Relaxed structures from a DFT study of an O vacancy holding one H in amorphous In-Ga-Zn oxide (In:Ga:Zn = 1:2:1)

They can include metastable forms and reference structures, such as a clean host or a free molecule. Learned potentials proposed many of the starting structures, and made any amorphous part.

A periodic cell (Ga36HIn18O98Zn18, charge -1), relaxed in HSE06:
171
Lattice="12.9681 0 0 0 12.9681 0 0 0 12.9681" pbc="T T T"
Ga 11.481 8.457 0.045
Ga 5.858 10.724 0.009
O 0.089 1.373 0.1
Ga 1.176 6.297 0.224
O 2.701 7.523 0.231
O 2.262 12.54 0.33
O 11.802 10.312 0.382
O 12.692 4.963 0.492
O 5.197 5.232 0.524
O 6.866 9.263 0.654
Zn 2.557 3.581 0.792
O 9.771 8.317 0.793
Ga 8.631 9.872 0.829
In 11.122 1.357 0.947
O 12.951 7.686 0.87
O 3.325 1.836 1.131
O 7.624 3.603 1.093
Ga 9.166 6.579 1.123
O 4.772 11.84 1.068
O 7.301 11.721 1.152
Ga 1.514 1.043 1.314
O 9.092 1.125 1.433
O 2.217 5.31 1.437
Zn 3.792 6.457 1.424
O 1.773 10.102 1.515
Ga 6.567 5.007 1.728
O 7.454 6.59 1.754
Ga 12.844 4.082 2.093
O 11.724 12.654 2.147
O 1.109 2.681 2.247
O 11.308 3.017 2.207
Zn 6.358 8.171 2.215
Ga 0.762 8.776 2.163
Ga 11.305 10.901 2.177
O 6.313 1.386 2.348
Ga 7.925 2.207 2.308
O 10.232 5.689 2.268
Ga 6.079 12.506 2.325
O 9.488 10.587 2.376
In 2.954 11.579 2.385
Zn 4.442 1.867 2.722
O 4.593 7.587 2.77
O 1.344 12.89 2.789
O 12.201 9.501 3.01
O 4.313 12.963 3.348
O 1.737 7.835 3.389
O 6.198 4.621 3.47
Ga 12.739 0.123 3.795
O 8.711 2.944 3.802
O 3.621 3.228 3.798
O 0.402 4.638 3.838
O 7.294 8.757 3.821
Ga 10.573 2.758 3.886
Ga 3.444 8.45 3.901
O 6.685 11.729 3.905
Ga 10.509 5.882 4.004
O 3.563 10.317 4.009
In 8.374 10.57 4.165
In 1.662 2.935 4.298
Zn 0.711 6.52 4.309
O 11.307 1.216 4.429
O 11.794 7.086 4.408
Ga 4.808 4.261 4.666
Ga 11.551 8.881 4.653
O 12.038 11.629 4.722
O 10.914 4.271 4.914
O 0.997 1.108 5.057
In 7.697 4.254 5.113
O 9.061 6.348 5.099
Ga 7.614 7.586 5.141
O 9.829 9.27 5.103
In 5.078 12.242 5.095
O 5.959 3.148 5.607
O 6.733 6.1 5.835
O 3.36 8.242 5.765
Zn 10.648 12.862 5.795
O 4.064 5.296 6.002
Zn 3.034 10.134 6.015
O 8.877 11.479 6.092
In 12.591 4.49 6.246
O 12.558 9.157 6.193
Ga 1.929 0.2 6.301
O 1.546 3.61 6.323
O 0.773 6.355 6.285
Ga 12.762 10.981 6.319
O 1.592 11.338 6.315
O 3.734 0.184 6.505
O 9.398 1.286 6.522
O 6.219 0.382 6.642
Zn 2.686 6.647 6.626
O 7.608 8.697 6.65
O 4.907 10.713 6.73
O 8.768 4.118 6.934
Ga 9.212 9.676 6.876
Ga 5.464 5.809 7.141
In 9.39 6.231 7.227
O 11.864 2.737 7.329
O 11.69 12.053 7.322
In 5.467 2.388 7.433
Ga 10.007 2.746 7.354
Zn 5.836 9.114 7.354
In 8.164 0.029 7.561
O 11.342 5.553 7.581
In 12.559 7.529 7.689
O 10.24 8.132 7.707
Ga 5.227 12.228 7.786
Ga 2.413 3.909 7.913
O 1.328 0.698 8.007
O 5.256 7.367 8.048
O 5.958 4.423 8.178
O 2.717 5.676 8.412
Ga 0.094 2.014 8.543
O 3.676 2.665 8.489
O 9.157 10.372 8.608
H 0.22 10.002 8.73
O 6.943 1.929 8.847
O 6.826 12.019 8.845
Zn 10.689 11.733 8.87
O 1.082 3.459 9.135
In 7.697 3.95 9.138
O 9.709 3.093 9.197
Ga 2.539 12.922 9.212
O 9.426 0.127 9.313
Zn 10.699 4.818 9.338
O 8.873 5.776 9.252
O 4.402 12.731 9.331
O 5.692 9.575 9.427
O 2.423 11.128 9.526
Ga 5.35 7.8 9.846
In 10.263 8.788 9.756
O 12.253 1.477 10.124
In 7.577 10.414 10.066
Ga 0.739 10.496 10.107
Ga 2.885 6.038 10.214
Zn 4.234 10.77 10.189
Zn 12.717 6.865 10.281
O 11.284 10.529 10.281
In 6.372 0.622 10.408
O 3.589 7.732 10.426
In 10.15 1.553 10.594
O 8.406 8.583 10.588
O 2.125 0.937 10.67
In 3.418 2.68 10.654
O 11.892 5.02 10.733
O 4.095 4.749 10.791
Zn 0.579 4.116 10.992
O 6.287 6.731 10.971
Zn 8.291 6.693 11.008
O 7.106 4.095 11.216
O 1.33 6.116 11.237
O 11.402 7.885 11.295
Ga 0.455 0.748 11.4
O 0.115 11.88 11.37
O 4.869 1.475 11.538
O 1.364 9.498 11.532
O 6.638 11.682 11.504
O 7.978 1.431 11.626
Ga 5.635 5.168 11.688
Ga 2.993 8.744 11.934
Ga 11.123 11.34 11.91
O 1.963 3.31 11.954
O 4.368 9.994 11.968
O 10.586 0.14 12.191
O 10.095 2.984 12.236
O 9.256 10.854 12.335
Ga 8.249 3.203 12.371
O 9.239 5.747 12.449
Zn 10.977 4.794 12.472
Zn 3.953 0.409 12.838
In 8.473 12.777 12.848
Zn 1.153 10.984 12.882

A periodic cell (Ga36HIn18O98Zn18, charge +1), relaxed in r2SCAN:
171
Lattice="12.9681 0 0 0 12.9681 0 0 0 12.9681" pbc="T T T"
In 8.528 12.858 0.005
Ga 11.425 8.419 0.115
Ga 5.836 10.721 0.094
O 0.093 1.51 0.163
Ga 1.214 6.319 0.27
O 2.668 7.594 0.29
O 2.284 12.617 0.33
O 11.662 10.267 0.373
O 12.762 4.979 0.483
O 5.16 5.184 0.494
Zn 2.695 3.603 0.648
O 6.875 9.258 0.643
Ga 8.641 9.856 0.743
O 9.69 8.261 0.767
O 12.94 7.689 0.892
In 11.141 1.448 0.981
O 3.397 1.872 1.101
Ga 9.131 6.518 1.134
O 7.282 11.747 1.134
O 4.76 11.879 1.098
O 7.676 3.684 1.152
Ga 1.548 1.111 1.324
O 2.279 5.269 1.399
Zn 3.82 6.468 1.395
O 1.761 10.179 1.446
O 9.147 1.142 1.588
Ga 6.506 5.018 1.739
O 7.424 6.589 1.732
Ga 12.926 4.114 2.102
Ga 0.799 8.832 2.102
Ga 11.299 10.96 2.11
O 11.341 3.126 2.229
Zn 6.366 8.179 2.204
O 11.729 12.703 2.173
O 6.319 1.451 2.305
Ga 7.937 2.264 2.341
O 1.151 2.703 2.301
O 10.315 5.788 2.273
O 9.48 10.609 2.29
Ga 6.075 12.574 2.327
In 2.952 11.628 2.385
Zn 4.459 1.921 2.722
O 4.613 7.574 2.748
O 1.353 12.95 2.811
O 12.222 9.578 2.967
O 1.736 7.873 3.348
O 4.338 0.047 3.378
O 6.189 4.702 3.498
Ga 12.737 0.22 3.792
O 8.729 3.003 3.837
O 3.655 3.246 3.835
O 7.262 8.785 3.823
Ga 10.588 2.853 3.883
O 0.426 4.698 3.861
Ga 3.459 8.458 3.858
O 6.756 11.835 3.9
Ga 10.527 5.938 4.024
O 3.568 10.323 3.962
In 8.366 10.591 4.097
In 1.697 2.952 4.321
Zn 0.751 6.564 4.285
O 11.285 1.295 4.445
Ga 11.506 8.944 4.532
O 11.8 7.131 4.565
Ga 4.831 4.286 4.704
O 11.952 11.767 4.781
O 10.918 4.343 4.958
O 0.977 1.135 5.108
In 7.731 4.337 5.114
O 9.052 6.388 5.098
O 9.815 9.338 5.058
In 5.141 12.301 5.116
Ga 7.58 7.626 5.156
O 6.034 3.175 5.59
Zn 10.464 12.893 5.632
O 3.376 8.252 5.723
O 6.733 6.141 5.88
O 12.587 9.265 6.023
Zn 3.122 10.16 5.958
O 4.058 5.246 6.099
O 8.915 11.539 6.129
In 12.621 4.523 6.241
Ga 12.857 11.035 6.176
O 1.544 3.613 6.34
O 0.85 6.398 6.275
O 1.663 11.367 6.332
Ga 1.943 0.274 6.367
O 3.735 0.249 6.54
O 6.168 0.397 6.698
O 9.469 1.216 6.705
Zn 2.762 6.714 6.665
O 7.639 8.72 6.679
O 4.947 10.734 6.677
Ga 9.209 9.723 6.863
O 8.822 4.141 6.963
Ga 5.474 5.845 7.192
In 9.4 6.255 7.234
In 12.432 7.607 7.278
In 5.546 2.421 7.411
Ga 10.038 2.759 7.409
O 11.893 2.847 7.42
Zn 5.888 9.19 7.431
O 11.88 11.985 7.506
O 11.445 5.694 7.635
O 10.306 8.186 7.623
In 8.04 0.05 7.655
Ga 4.945 12.258 7.828
H 12.584 12.634 7.787
Ga 2.506 3.966 7.852
O 1.007 0.515 7.993
O 5.225 7.422 8.057
O 5.988 4.457 8.221
O 3.715 2.645 8.353
O 2.684 5.727 8.422
Ga 0.124 2.07 8.624
O 9.192 10.38 8.636
O 7.068 1.956 8.814
Zn 10.586 11.759 8.936
O 6.541 12.132 8.954
O 1.275 3.389 9.192
In 7.747 3.994 9.152
O 12.854 8.411 9.163
O 3.706 11.884 9.15
O 9.755 3.124 9.257
O 8.964 5.813 9.273
Ga 1.848 12.211 9.313
Zn 10.766 4.84 9.365
O 9.282 0.043 9.482
O 5.932 9.52 9.492
In 10.421 8.732 9.727
Ga 5.422 7.788 9.874
Ga 0.477 10.19 9.934
O 12.209 1.521 10.167
Ga 2.97 5.994 10.226
O 11.479 10.521 10.228
In 7.754 10.423 10.25
In 3.244 2.45 10.431
Zn 4.752 10.892 10.4
O 1.977 0.661 10.511
In 6.561 0.73 10.48
Zn 12.848 6.966 10.547
O 3.662 7.692 10.475
O 8.572 8.528 10.601
In 10.113 1.574 10.669
O 12.004 5.079 10.711
O 4.069 4.617 10.777
Zn 0.646 4.111 11.043
O 6.335 6.655 10.962
Zn 8.329 6.684 11.031
O 7.121 4.053 11.215
O 4.761 1.274 11.287
O 1.429 6.075 11.287
O 11.334 7.78 11.394
O 1.399 9.55 11.433
Ga 0.423 0.806 11.484
O 6.453 11.622 11.481
Ga 5.613 5.086 11.647
O 12.951 11.985 11.639
O 8.053 1.519 11.732
O 1.945 3.084 11.91
Ga 2.996 8.745 11.915
Ga 11.173 11.389 11.913
O 4.362 9.973 12.045
O 9.177 10.868 12.174
O 10.546 0.159 12.268
O 10.206 3.016 12.316
Ga 8.409 3.519 12.438
Zn 11.091 4.812 12.468
O 9.197 5.564 12.473
Zn 3.974 0.415 12.797
Zn 1.234 11.053 12.784

A periodic cell (Ga36HIn18O98Zn18, charge +1), relaxed in HSE06:
171
Lattice="12.9681 0 0 0 12.9681 0 0 0 12.9681" pbc="T T T"
In 8.534 12.869 0.006
Ga 11.422 8.425 0.112
Ga 5.839 10.724 0.09
O 0.094 1.499 0.164
Ga 1.217 6.325 0.268
O 2.67 7.593 0.266
O 2.29 12.62 0.335
O 11.641 10.269 0.383
O 12.763 4.991 0.497
O 5.18 5.194 0.488
Zn 2.693 3.597 0.633
O 6.878 9.279 0.67
Ga 8.645 9.863 0.749
O 9.691 8.262 0.769
O 12.941 7.703 0.883
In 11.149 1.433 0.988
O 3.401 1.873 1.111
Ga 9.126 6.528 1.146
O 7.277 11.773 1.119
O 4.764 11.873 1.104
O 7.664 3.677 1.151
Ga 1.55 1.105 1.326
O 2.288 5.269 1.377
Zn 3.823 6.474 1.374
O 1.744 10.188 1.451
O 9.153 1.156 1.577
Ga 6.509 5.017 1.745
O 7.419 6.587 1.733
Ga 12.937 4.105 2.099
Ga 0.784 8.842 2.105
Ga 11.285 10.961 2.116
O 11.353 3.115 2.223
Zn 6.363 8.177 2.221
O 11.719 12.701 2.186
O 6.331 1.441 2.348
Ga 7.942 2.265 2.342
O 1.16 2.699 2.301
O 10.283 5.782 2.295
O 9.468 10.609 2.304
Ga 6.079 12.566 2.332
In 2.948 11.622 2.385
Zn 4.455 1.904 2.736
O 4.602 7.574 2.743
O 1.349 12.942 2.807
O 12.21 9.588 2.976
O 1.718 7.865 3.332
O 4.346 0.024 3.386
O 6.189 4.68 3.498
Ga 12.741 0.222 3.798
O 8.739 3.017 3.833
O 0.441 4.693 3.847
Ga 3.436 8.445 3.846
O 7.282 8.77 3.833
Ga 10.598 2.861 3.877
O 3.658 3.222 3.867
O 3.536 10.302 3.936
O 6.757 11.821 3.904
Ga 10.526 5.939 4.036
In 8.358 10.577 4.109
In 1.696 2.963 4.321
Zn 0.734 6.562 4.285
O 11.29 1.305 4.442
O 11.793 7.141 4.544
Ga 11.498 8.947 4.538
Ga 4.834 4.281 4.707
O 11.957 11.784 4.798
O 10.947 4.345 4.952
O 0.999 1.144 5.096
In 7.728 4.319 5.125
O 9.075 6.398 5.132
O 9.817 9.356 5.074
In 5.174 12.346 5.128
Ga 7.6 7.62 5.168
O 6.033 3.184 5.612
Zn 10.454 12.902 5.623
O 3.351 8.251 5.709
O 6.746 6.13 5.862
Zn 3.135 10.17 5.926
O 12.569 9.266 6.031
O 4.074 5.262 6.085
O 8.9 11.538 6.141
Ga 12.858 11.031 6.181
O 1.539 3.635 6.337
In 12.619 4.525 6.259
O 0.828 6.405 6.28
O 1.659 11.367 6.321
Ga 1.942 0.267 6.36
O 3.732 0.244 6.54
O 6.163 0.423 6.71
O 9.453 1.216 6.702
Zn 2.754 6.705 6.658
O 7.636 8.726 6.675
O 4.955 10.755 6.658
Ga 9.199 9.724 6.874
O 8.839 4.141 6.951
Ga 5.489 5.846 7.174
In 9.422 6.241 7.244
In 12.428 7.616 7.286
In 5.55 2.443 7.432
Ga 10.032 2.749 7.41
O 11.885 2.85 7.431
Zn 5.885 9.199 7.42
O 11.896 11.962 7.524
O 11.453 5.699 7.641
O 10.302 8.181 7.644
In 8.03 0.055 7.655
Ga 4.929 12.263 7.824
H 12.595 12.61 7.799
Ga 2.489 3.958 7.862
O 1.005 0.513 7.984
O 5.232 7.419 8.04
O 6.013 4.47 8.212
O 3.719 2.661 8.364
O 2.679 5.714 8.425
Ga 0.11 2.052 8.627
O 9.184 10.374 8.649
O 7.053 1.968 8.828
Zn 10.582 11.754 8.938
O 6.523 12.151 8.948
O 3.698 11.872 9.144
O 1.257 3.374 9.182
In 7.749 3.99 9.161
O 12.86 8.413 9.158
O 9.745 3.116 9.253
O 8.963 5.798 9.266
Ga 1.845 12.211 9.308
Zn 10.768 4.822 9.364
O 9.291 0.059 9.453
O 5.943 9.509 9.48
In 10.422 8.741 9.733
Ga 5.421 7.781 9.852
Ga 0.471 10.189 9.934
O 12.192 1.513 10.169
Ga 2.976 5.989 10.224
O 11.473 10.521 10.237
In 7.752 10.4 10.257
In 3.244 2.43 10.431
Zn 4.766 10.884 10.387
O 1.956 0.665 10.5
In 6.558 0.723 10.477
Zn 12.845 6.968 10.547
O 3.668 7.685 10.463
O 8.587 8.531 10.612
In 10.093 1.57 10.67
O 12.002 5.081 10.713
O 4.077 4.62 10.778
O 6.332 6.655 10.944
Zn 0.659 4.12 11.02
Zn 8.324 6.682 11.018
O 7.135 4.065 11.218
O 4.754 1.252 11.272
O 1.432 6.076 11.281
O 11.339 7.799 11.39
O 1.422 9.563 11.417
Ga 0.408 0.796 11.481
O 6.461 11.597 11.466
Ga 5.619 5.092 11.643
O 12.943 11.98 11.647
O 8.049 1.49 11.713
O 1.956 3.086 11.891
Ga 3.006 8.744 11.899
Ga 11.169 11.39 11.922
O 4.369 9.969 12.038
O 9.177 10.877 12.187
O 10.545 0.163 12.269
O 10.191 3.019 12.301
Ga 8.425 3.574 12.45
Zn 11.102 4.802 12.47
O 9.196 5.567 12.488
Zn 3.984 0.422 12.817
Zn 1.251 11.056 12.775

A periodic cell (Ga36HIn18O98Zn18, charge +1), relaxed in r2SCAN:
171
Lattice="12.9681 0 0 0 12.9681 0 0 0 12.9681" pbc="T T T"
In 8.482 12.86 0.014
Ga 11.438 8.455 0.097
Ga 5.831 10.694 0.095
Ga 1.192 6.281 0.245
O 0.051 1.483 0.275
O 2.642 7.574 0.266
O 2.238 12.599 0.337
O 11.716 10.314 0.35
O 12.743 4.942 0.497
O 5.225 5.247 0.491
Zn 2.533 3.513 0.61
O 6.868 9.233 0.662
O 12.941 7.676 0.837
O 9.716 8.284 0.765
Ga 8.626 9.854 0.778
In 11.091 1.423 1.021
O 3.343 1.844 1.072
O 7.265 11.716 1.136
O 4.74 11.864 1.072
O 7.689 3.682 1.162
Ga 9.18 6.533 1.162
O 2.309 5.224 1.298
Ga 1.511 1.059 1.399
Zn 3.826 6.448 1.354
O 1.751 10.151 1.416
O 9.1 1.126 1.606
Ga 6.548 5.042 1.746
O 7.492 6.599 1.828
Ga 12.858 4.093 2.131
Ga 0.802 8.793 2.077
Ga 11.313 10.947 2.137
Zn 6.376 8.172 2.248
O 11.732 12.692 2.178
O 6.291 1.448 2.262
O 1.149 2.715 2.303
O 11.301 3.085 2.286
O 10.384 5.824 2.302
O 9.485 10.615 2.303
Ga 6.051 12.567 2.313
Ga 7.907 2.265 2.368
In 2.947 11.585 2.381
Zn 4.43 1.912 2.686
O 4.605 7.559 2.726
O 12.196 9.496 2.912
O 1.357 12.897 2.853
O 1.733 7.826 3.319
O 4.331 0.028 3.351
O 6.189 4.665 3.483
Ga 12.722 0.166 3.825
O 3.65 3.217 3.835
Ga 3.448 8.426 3.849
O 8.714 2.987 3.861
O 0.404 4.703 3.858
O 7.256 8.818 3.868
O 6.756 11.845 3.88
Ga 10.568 2.793 3.953
O 3.548 10.292 3.954
Ga 10.545 5.946 4.064
In 8.385 10.623 4.133
In 1.685 2.951 4.323
Zn 0.729 6.566 4.309
O 11.272 1.233 4.503
Ga 11.555 9.007 4.565
Ga 4.833 4.26 4.693
O 11.789 7.155 4.656
O 12.017 11.647 4.712
O 10.908 4.324 4.978
O 0.967 1.127 5.101
In 7.736 4.347 5.124
O 9.047 6.381 5.12
O 9.848 9.366 5.089
In 5.151 12.299 5.101
Ga 7.584 7.627 5.167
O 6.046 3.171 5.588
O 3.362 8.237 5.711
O 6.685 6.141 5.832
Zn 10.584 12.858 5.828
Zn 3.091 10.152 5.948
O 12.675 9.274 6.029
O 4.038 5.2 6.101
O 8.811 11.505 6.164
Ga 1.944 0.253 6.342
O 1.527 3.594 6.329
In 12.606 4.51 6.262
O 0.861 6.361 6.289
Ga 12.811 11.081 6.282
O 1.653 11.353 6.409
O 3.744 0.213 6.495
O 6.17 0.388 6.707
O 9.412 1.245 6.689
Zn 2.765 6.706 6.668
O 7.691 8.642 6.744
O 4.96 10.709 6.651
Ga 9.222 9.745 6.889
O 8.808 4.167 6.99
Ga 5.462 5.831 7.173
In 12.421 7.603 7.227
In 9.384 6.301 7.261
O 11.632 11.978 7.334
In 5.572 2.407 7.4
Ga 10.01 2.759 7.421
O 11.871 2.833 7.422
Zn 5.904 9.172 7.403
O 11.429 5.701 7.64
In 8.047 0.034 7.663
O 10.34 8.216 7.669
Ga 2.531 3.958 7.806
Ga 4.951 12.233 7.801
O 1.161 0.577 8.001
O 5.203 7.416 8.028
O 5.975 4.46 8.226
O 3.736 2.639 8.324
O 2.721 5.703 8.422
Ga 0.129 2.019 8.563
O 9.19 10.386 8.686
O 7.064 1.96 8.831
Zn 10.642 11.793 8.892
O 6.537 12.123 8.961
O 1.287 3.374 9.138
O 0.016 8.354 9.115
O 3.703 11.845 9.113
In 7.738 4.004 9.156
Ga 1.863 12.238 9.226
O 9.746 3.125 9.274
O 8.942 5.83 9.287
Zn 10.731 4.851 9.358
O 9.308 0.046 9.507
O 5.905 9.508 9.474
Ga 5.401 7.775 9.845
In 10.374 8.798 9.751
Ga 0.569 10.04 9.781
O 12.282 1.64 10.21
Ga 2.969 5.967 10.225
In 7.713 10.421 10.236
O 11.546 10.57 10.255
In 3.258 2.419 10.376
Zn 4.735 10.882 10.392
O 2.034 0.589 10.537
In 6.551 0.727 10.477
Zn 12.824 6.949 10.525
O 3.642 7.67 10.47
O 8.537 8.536 10.639
In 10.159 1.572 10.672
O 11.957 5.111 10.714
H 0.06 11.986 10.753
Zn 0.61 4.127 10.887
O 4.006 4.559 10.858
O 6.308 6.623 10.915
Zn 8.311 6.685 11.058
O 7.118 4.05 11.221
O 4.752 1.274 11.295
O 1.408 6.02 11.261
O 11.364 7.863 11.354
O 1.433 9.62 11.393
Ga 0.609 1.19 11.544
O 6.441 11.617 11.488
Ga 5.603 5.069 11.647
O 8.024 1.522 11.748
O 12.9 12.222 11.682
O 1.759 2.902 11.816
Ga 2.994 8.737 11.914
Ga 11.063 11.381 11.925
O 4.368 9.948 12.034
O 9.161 10.854 12.195
O 10.496 0.155 12.289
O 10.189 3.003 12.326
Ga 8.372 3.435 12.44
Zn 11.068 4.8 12.48
O 9.21 5.601 12.496
Zn 3.932 0.383 12.779
Zn 1.225 11.054 12.757

A periodic cell (Ga36HIn18O98Zn18, charge +1), relaxed in HSE06:
171
Lattice="12.9681 0 0 0 12.9681 0 0 0 12.9681" pbc="T T T"
In 8.502 12.852 0.024
Ga 11.432 8.465 0.098
Ga 5.832 10.696 0.093
Ga 1.185 6.284 0.243
O 2.638 7.569 0.247
O 0.054 1.475 0.27
O 2.244 12.612 0.328
O 11.703 10.322 0.362
O 12.731 4.95 0.497
O 5.239 5.249 0.485
Zn 2.532 3.507 0.599
O 6.871 9.255 0.692
O 12.938 7.69 0.832
O 9.724 8.305 0.791
Ga 8.628 9.863 0.794
In 11.102 1.413 1.026
O 3.352 1.848 1.085
O 7.255 11.741 1.123
O 4.741 11.858 1.079
O 7.671 3.657 1.152
Ga 9.178 6.553 1.173
O 2.305 5.222 1.276
Zn 3.824 6.447 1.337
Ga 1.517 1.057 1.397
O 1.74 10.159 1.417
O 9.105 1.152 1.582
Ga 6.556 5.034 1.742
O 7.485 6.593 1.827
Ga 12.87 4.089 2.118
Ga 0.788 8.807 2.078
Ga 11.299 10.954 2.144
O 11.718 12.698 2.193
O 6.304 1.435 2.315
O 1.155 2.711 2.299
O 11.313 3.08 2.275
O 10.352 5.83 2.329
Zn 6.372 8.164 2.265
O 9.472 10.633 2.322
Ga 6.052 12.558 2.321
Ga 7.913 2.265 2.382
In 2.944 11.579 2.382
Zn 4.429 1.897 2.705
O 4.592 7.554 2.723
O 1.353 12.886 2.838
O 12.189 9.516 2.925
O 1.713 7.825 3.307
O 4.336 0.006 3.362
O 6.198 4.636 3.477
Ga 12.733 0.175 3.827
O 0.421 4.703 3.835
Ga 3.427 8.413 3.838
Ga 10.588 2.81 3.946
O 8.731 2.999 3.862
O 3.653 3.204 3.859
O 7.277 8.803 3.877
O 3.516 10.271 3.929
O 6.754 11.829 3.886
Ga 10.546 5.954 4.08
In 8.377 10.612 4.151
In 1.685 2.972 4.318
Zn 0.712 6.565 4.307
O 11.297 1.259 4.506
O 11.785 7.17 4.649
Ga 11.549 9.014 4.573
Ga 4.842 4.257 4.691
O 12.026 11.672 4.724
O 10.941 4.333 4.974
O 1.005 1.137 5.078
In 7.735 4.33 5.136
O 9.849 9.383 5.105
In 5.183 12.34 5.113
O 9.068 6.389 5.159
Ga 7.603 7.619 5.179
O 6.046 3.177 5.606
O 3.34 8.235 5.699
O 6.697 6.129 5.811
Zn 10.606 12.881 5.834
Zn 3.098 10.161 5.917
O 12.65 9.284 6.046
O 4.055 5.214 6.084
O 8.787 11.497 6.178
Ga 1.951 0.252 6.331
O 1.522 3.617 6.326
In 12.605 4.515 6.285
O 0.841 6.369 6.294
Ga 12.811 11.088 6.287
O 1.65 11.358 6.399
O 3.748 0.206 6.495
O 4.966 10.724 6.632
O 6.167 0.408 6.724
O 9.406 1.24 6.693
Zn 2.758 6.696 6.66
O 7.684 8.646 6.742
Ga 9.21 9.744 6.899
O 8.825 4.163 6.979
Ga 5.476 5.827 7.154
In 12.418 7.614 7.236
In 9.407 6.287 7.274
O 11.635 11.985 7.338
In 5.578 2.426 7.42
Ga 10.006 2.751 7.423
O 11.866 2.836 7.434
Zn 5.893 9.172 7.39
In 8.044 0.03 7.657
O 11.438 5.708 7.65
O 10.336 8.212 7.695
Ga 2.517 3.95 7.816
Ga 4.941 12.23 7.796
O 1.162 0.581 7.986
O 5.209 7.405 8.012
O 6.003 4.467 8.213
O 3.742 2.653 8.334
O 2.722 5.69 8.423
Ga 0.127 2.009 8.564
O 9.181 10.386 8.695
O 7.046 1.967 8.852
Zn 10.637 11.791 8.89
O 6.533 12.126 8.952
O 1.276 3.366 9.135
O 0.036 8.352 9.109
O 3.699 11.836 9.107
In 7.74 4.001 9.168
Ga 1.861 12.24 9.21
O 9.737 3.116 9.27
O 8.937 5.816 9.279
Zn 10.726 4.838 9.364
O 9.315 0.067 9.488
O 5.902 9.491 9.461
Ga 5.4 7.756 9.825
In 10.367 8.815 9.76
Ga 0.574 10.034 9.777
O 12.283 1.631 10.21
Ga 2.969 5.957 10.224
In 7.695 10.401 10.224
O 11.538 10.579 10.259
In 3.257 2.407 10.375
Zn 4.733 10.861 10.382
O 2.024 0.594 10.514
In 6.535 0.705 10.466
Zn 12.813 6.946 10.525
O 3.652 7.655 10.465
O 8.54 8.548 10.643
In 10.17 1.568 10.662
O 11.951 5.11 10.718
H 0.048 11.975 10.753
Zn 0.611 4.13 10.886
O 4.011 4.556 10.857
O 6.31 6.612 10.896
Zn 8.315 6.689 11.062
O 7.123 4.046 11.226
O 4.746 1.259 11.281
O 1.406 6.018 11.255
O 11.375 7.9 11.348
O 1.464 9.633 11.374
Ga 0.612 1.18 11.541
O 6.443 11.591 11.47
Ga 5.608 5.068 11.645
O 12.902 12.214 11.679
O 7.989 1.48 11.755
O 1.763 2.891 11.805
Ga 3.004 8.728 11.903
Ga 11.064 11.383 11.933
O 4.374 9.94 12.034
O 9.167 10.866 12.22
O 10.5 0.163 12.283
O 10.148 3 12.294
Ga 8.322 3.328 12.436
Zn 11.037 4.801 12.479
O 9.236 5.668 12.506
Zn 1.249 11.058 12.746
Zn 3.948 0.394 12.8
